Relaxed structures: Pb(001) on NaTaO3(001) (orthorhombic perovskite structure)

The metal film is strained to fit the substrate, and the learned potential PET-MAD placed it. DFT then relaxed the substrate's upper half and the film's two nearest planes, with the rest of the film rigid.

The interface (24 Na, 72 O, 40 Pb and 24 Ta atoms), relaxed in r2SCAN+rVV10:
160
Lattice="0 7.7425 0 -16.5114 0 0 0 0 31.3114" pbc="T T F"
O -14.841 0.068 5.5
O -9.337 0.068 5.5
O -3.833 0.068 5.5
O -14.841 3.806 5.5
O -9.337 3.806 5.5
O -3.833 3.806 5.5
Na -13.627 5.808 6.002
Na -8.124 5.808 6.002
Na -2.62 5.808 6.002
O -11.215 5.808 6.092
O -5.712 5.808 6.092
O -0.208 5.808 6.092
Na -13.63 1.936 6.284
Na -8.126 1.936 6.284
Na -2.622 1.936 6.284
O -11.237 1.937 6.453
O -5.733 1.937 6.453
O -0.23 1.937 6.453
Ta -16.292 3.908 6.546
Ta -10.788 3.908 6.546
Ta -5.284 3.908 6.546
Ta -16.292 7.707 6.546
Ta -10.788 7.707 6.546
Ta -5.285 7.707 6.546
O -12.699 4.049 7.518
O -7.195 4.049 7.518
O -1.692 4.049 7.518
O -12.699 7.566 7.518
O -7.195 7.566 7.518
O -1.692 7.566 7.518
O -15.465 4.083 8.182
O -9.961 4.083 8.182
O -4.457 4.083 8.182
O -15.465 7.533 8.182
O -9.961 7.533 8.182
O -4.457 7.533 8.182
O -13.899 1.936 8.829
O -8.395 1.936 8.829
O -2.891 1.936 8.829
Ta -13.615 0.017 9.145
Ta -8.111 0.017 9.145
Ta -2.607 0.017 9.145
Ta -13.614 3.856 9.145
Ta -8.111 3.856 9.145
Ta -2.607 3.856 9.145
Na -16.257 1.936 9.333
Na -10.753 1.936 9.333
Na -5.249 1.936 9.333
Na -11.016 5.808 9.321
Na -5.513 5.808 9.321
Na -0.009 5.808 9.321
O -13.703 5.807 9.508
O -8.199 5.807 9.508
O -2.695 5.807 9.508
O -12.169 0.29 10.346
O -6.666 0.29 10.346
O -1.162 0.29 10.346
O -12.169 3.581 10.346
O -6.666 3.581 10.346
O -1.162 3.581 10.346
O -14.905 0.226 10.83
O -9.398 0.233 10.831
O -3.897 0.227 10.831
O -14.91 3.641 10.83
O -9.398 3.639 10.833
O -3.893 3.649 10.83
O -11.006 5.808 11.637
O -5.521 5.809 11.646
O -0.008 5.804 11.645
Na -13.516 1.934 11.819
Na -8.005 1.936 11.82
Na -2.519 1.941 11.84
Na -13.75 5.811 11.802
Na -8.225 5.818 11.817
Na -2.735 5.788 11.82
Ta -16.381 0.009 11.999
Ta -10.872 0.01 12.004
Ta -5.373 0.009 12.003
Ta -16.391 3.859 12.001
Ta -10.87 3.865 12
Ta -5.365 3.865 12.008
O -11.134 1.939 12.29
O -5.617 1.936 12.284
O -0.127 1.932 12.285
O -7.223 4.049 12.971
O -1.719 4.046 12.988
O -12.732 4.068 12.958
O -12.728 7.549 12.964
O -1.724 7.548 12.966
O -7.223 7.581 12.979
O -15.474 4.048 13.637
O -9.979 4.067 13.644
O -4.464 4.054 13.638
O -15.481 7.56 13.638
O -9.977 7.562 13.642
O -4.467 7.552 13.642
O -13.99 1.936 14.615
Ta -13.585 3.904 14.575
Ta -8.074 3.901 14.597
Ta -2.547 3.888 14.643
Ta -13.57 7.715 14.594
Ta -8.067 7.731 14.615
Ta -2.569 7.702 14.595
O -8.526 1.949 14.65
O -2.99 1.923 14.654
Na -5.35 1.942 14.84
Na -16.373 1.931 14.868
Na -10.891 1.924 14.859
O -13.96 5.801 15.008
O -8.43 5.817 15.002
O -2.926 5.803 15.021
Na -16.385 5.816 15.073
Na -5.378 5.783 15.139
Na -10.872 5.828 15.162
O -12.13 0.076 15.671
O -6.624 0.131 15.681
O -1.106 0.092 15.666
O -12.129 3.785 15.659
O -6.637 3.758 15.684
O -1.076 3.774 15.665
Pb -1.837 0.636 18.227
Pb -6.837 2.219 18.173
Pb -9.964 0.67 18.291
Pb -15.016 2.174 18.344
Pb -11.717 3.739 18.263
Pb -3.591 3.69 18.266
Pb -8.624 5.224 18.313
Pb -13.53 6.795 18.312
Pb -4.938 6.977 18.295
Pb -0.127 5.278 18.373
Pb -12.555 1.377 20.517
Pb -1.066 3.004 20.528
Pb -5.99 4.516 20.477
Pb -7.581 7.578 20.516
Pb -4.346 1.453 20.615
Pb -9.235 2.926 20.642
Pb -14.257 4.509 20.634
Pb -10.934 6.086 20.58
Pb -2.674 6.064 20.559
Pb -15.898 7.639 20.621
Pb -10.109 0.646 23.109
Pb -1.853 0.646 23.109
Pb -15.062 2.194 23.109
Pb -6.807 2.194 23.109
Pb -11.76 3.743 23.109
Pb -3.504 3.743 23.109
Pb -8.458 5.291 23.109
Pb -0.202 5.291 23.109
Pb -13.411 6.84 23.109
Pb -5.156 6.84 23.109
Pb -12.586 1.42 25.586
Pb -4.33 1.42 25.586
Pb -9.283 2.969 25.586
Pb -1.028 2.969 25.586
Pb -14.237 4.517 25.586
Pb -5.981 4.517 25.586
Pb -10.935 6.066 25.586
Pb -2.679 6.066 25.586
Pb -15.888 7.614 25.586
Pb -7.632 7.614 25.586

The strained film alone (40 Pb atoms), relaxed in r2SCAN+rVV10:
40
Lattice="0 7.7425 0 -16.5114 0 0 0 0 31.3114" pbc="T T F"
Pb -10.063 0.646 18.302
Pb -1.868 0.632 18.291
Pb -15.039 2.185 18.322
Pb -6.822 2.187 18.283
Pb -11.733 3.746 18.306
Pb -3.498 3.748 18.292
Pb -8.525 5.256 18.305
Pb -0.176 5.28 18.329
Pb -13.456 6.823 18.312
Pb -5.057 6.885 18.304
Pb -12.574 1.405 20.546
Pb -1.032 2.98 20.55
Pb -5.972 4.517 20.516
Pb -7.616 7.589 20.539
Pb -4.329 1.439 20.563
Pb -9.265 2.946 20.589
Pb -14.248 4.516 20.58
Pb -10.92 6.075 20.566
Pb -2.684 6.065 20.566
Pb -15.89 7.619 20.574
Pb -10.109 0.646 23.109
Pb -1.853 0.646 23.109
Pb -15.062 2.194 23.109
Pb -6.807 2.194 23.109
Pb -11.76 3.743 23.109
Pb -3.504 3.743 23.109
Pb -8.458 5.291 23.109
Pb -0.202 5.291 23.109
Pb -13.411 6.84 23.109
Pb -5.156 6.84 23.109
Pb -12.586 1.42 25.586
Pb -4.33 1.42 25.586
Pb -9.283 2.969 25.586
Pb -1.028 2.969 25.586
Pb -14.237 4.517 25.586
Pb -5.981 4.517 25.586
Pb -10.935 6.066 25.586
Pb -2.679 6.066 25.586
Pb -15.888 7.614 25.586
Pb -7.632 7.614 25.586

The substrate's slab alone (24 Na, 72 O and 24 Ta atoms), relaxed in r2SCAN+rVV10:
120
Lattice="0 7.7425 0 -16.5114 0 0 0 0 31.3114" pbc="T T F"
O -14.841 0.068 5.5
O -9.337 0.068 5.5
O -3.833 0.068 5.5
O -14.841 3.806 5.5
O -9.337 3.806 5.5
O -3.833 3.806 5.5
Na -13.627 5.808 6.002
Na -8.124 5.808 6.002
Na -2.62 5.808 6.002
O -11.215 5.808 6.092
O -5.712 5.808 6.092
O -0.208 5.808 6.092
Na -13.63 1.936 6.284
Na -8.126 1.936 6.284
Na -2.622 1.936 6.284
O -11.237 1.937 6.453
O -5.733 1.937 6.453
O -0.23 1.937 6.453
Ta -16.292 3.908 6.546
Ta -10.788 3.908 6.546
Ta -5.284 3.908 6.546
Ta -16.292 7.707 6.546
Ta -10.788 7.707 6.546
Ta -5.285 7.707 6.546
O -12.699 4.049 7.518
O -7.195 4.049 7.518
O -1.692 4.049 7.518
O -12.699 7.566 7.518
O -7.195 7.566 7.518
O -1.692 7.566 7.518
O -15.465 4.083 8.182
O -9.961 4.083 8.182
O -4.457 4.083 8.182
O -15.465 7.533 8.182
O -9.961 7.533 8.182
O -4.457 7.533 8.182
O -13.899 1.936 8.829
O -8.395 1.936 8.829
O -2.891 1.936 8.829
Ta -13.615 0.017 9.145
Ta -8.111 0.017 9.145
Ta -2.607 0.017 9.145
Ta -13.614 3.856 9.145
Ta -8.111 3.856 9.145
Ta -2.607 3.856 9.145
Na -16.257 1.936 9.333
Na -10.753 1.936 9.333
Na -5.249 1.936 9.333
Na -11.016 5.808 9.321
Na -5.513 5.808 9.321
Na -0.009 5.808 9.321
O -13.703 5.807 9.508
O -8.199 5.807 9.508
O -2.695 5.807 9.508
O -12.169 0.29 10.346
O -6.666 0.29 10.346
O -1.162 0.29 10.346
O -12.169 3.581 10.346
O -6.666 3.581 10.346
O -1.162 3.581 10.346
O -14.902 0.236 10.83
O -9.398 0.236 10.83
O -3.895 0.236 10.83
O -14.902 3.636 10.83
O -9.398 3.636 10.83
O -3.894 3.636 10.83
O -16.507 5.807 11.639
O -11.004 5.807 11.639
O -5.5 5.807 11.639
Na -13.512 1.935 11.806
Na -8.008 1.935 11.806
Na -2.504 1.935 11.806
Na -13.754 5.806 11.805
Na -8.25 5.806 11.805
Na -2.746 5.806 11.805
Ta -16.377 0.009 12.004
Ta -10.873 0.009 12.004
Ta -5.369 0.009 12.004
Ta -16.377 3.861 12.004
Ta -10.873 3.861 12.004
Ta -5.369 3.861 12.004
O -11.14 1.935 12.288
O -5.636 1.935 12.288
O -0.132 1.935 12.288
O -12.732 4.06 12.96
O -7.229 4.06 12.96
O -1.725 4.06 12.96
O -12.732 7.552 12.96
O -7.229 7.552 12.96
O -1.725 7.552 12.96
O -15.481 4.051 13.641
O -9.977 4.051 13.641
O -4.473 4.051 13.641
O -15.48 7.561 13.641
O -9.977 7.561 13.641
O -4.473 7.561 13.641
Ta -13.562 3.904 14.597
Ta -8.059 3.904 14.597
Ta -2.555 3.904 14.597
Ta -13.562 7.708 14.597
Ta -8.059 7.708 14.597
Ta -2.555 7.708 14.597
O -14.017 1.935 14.695
O -8.513 1.935 14.695
O -3.009 1.935 14.695
Na -16.405 1.935 14.867
Na -10.901 1.935 14.867
Na -5.397 1.935 14.867
O -13.981 5.806 15.042
O -8.478 5.806 15.042
O -2.974 5.806 15.042
Na -16.404 5.806 15.151
Na -10.9 5.806 15.151
Na -5.396 5.806 15.151
O -12.116 0.067 15.649
O -6.613 0.067 15.649
O -1.109 0.067 15.649
O -12.116 3.802 15.649
O -6.613 3.802 15.649
O -1.109 3.802 15.649

The strained film alone (40 Pb atoms), relaxed in r2SCAN+rVV10:
40
Lattice="0 7.7425 0 -16.5114 0 0 0 0 31.3114" pbc="T T F"
Pb -10.416 0.75 18.079
Pb -2.16 0.75 18.079
Pb -15.369 2.299 18.079
Pb -7.114 2.299 18.079
Pb -12.067 3.847 18.079
Pb -3.811 3.847 18.079
Pb -8.765 5.396 18.079
Pb -0.509 5.396 18.079
Pb -13.718 6.944 18.079
Pb -5.462 6.944 18.079
Pb -12.893 1.525 20.335
Pb -4.637 1.525 20.335
Pb -9.591 3.073 20.335
Pb -1.335 3.073 20.335
Pb -14.544 4.622 20.335
Pb -6.288 4.622 20.335
Pb -11.242 6.17 20.335
Pb -2.986 6.17 20.335
Pb -16.195 7.718 20.335
Pb -7.939 7.718 20.335
Pb -10.416 0.753 22.882
Pb -2.16 0.753 22.882
Pb -15.369 2.301 22.882
Pb -7.114 2.301 22.882
Pb -12.067 3.85 22.882
Pb -3.811 3.85 22.882
Pb -8.765 5.398 22.882
Pb -0.509 5.398 22.882
Pb -13.718 6.947 22.882
Pb -5.463 6.947 22.882
Pb -12.893 1.527 25.359
Pb -4.637 1.527 25.359
Pb -9.59 3.075 25.359
Pb -1.335 3.075 25.359
Pb -14.544 4.624 25.359
Pb -6.288 4.624 25.359
Pb -11.242 6.172 25.359
Pb -2.986 6.172 25.359
Pb -16.195 7.721 25.359
Pb -7.939 7.721 25.359
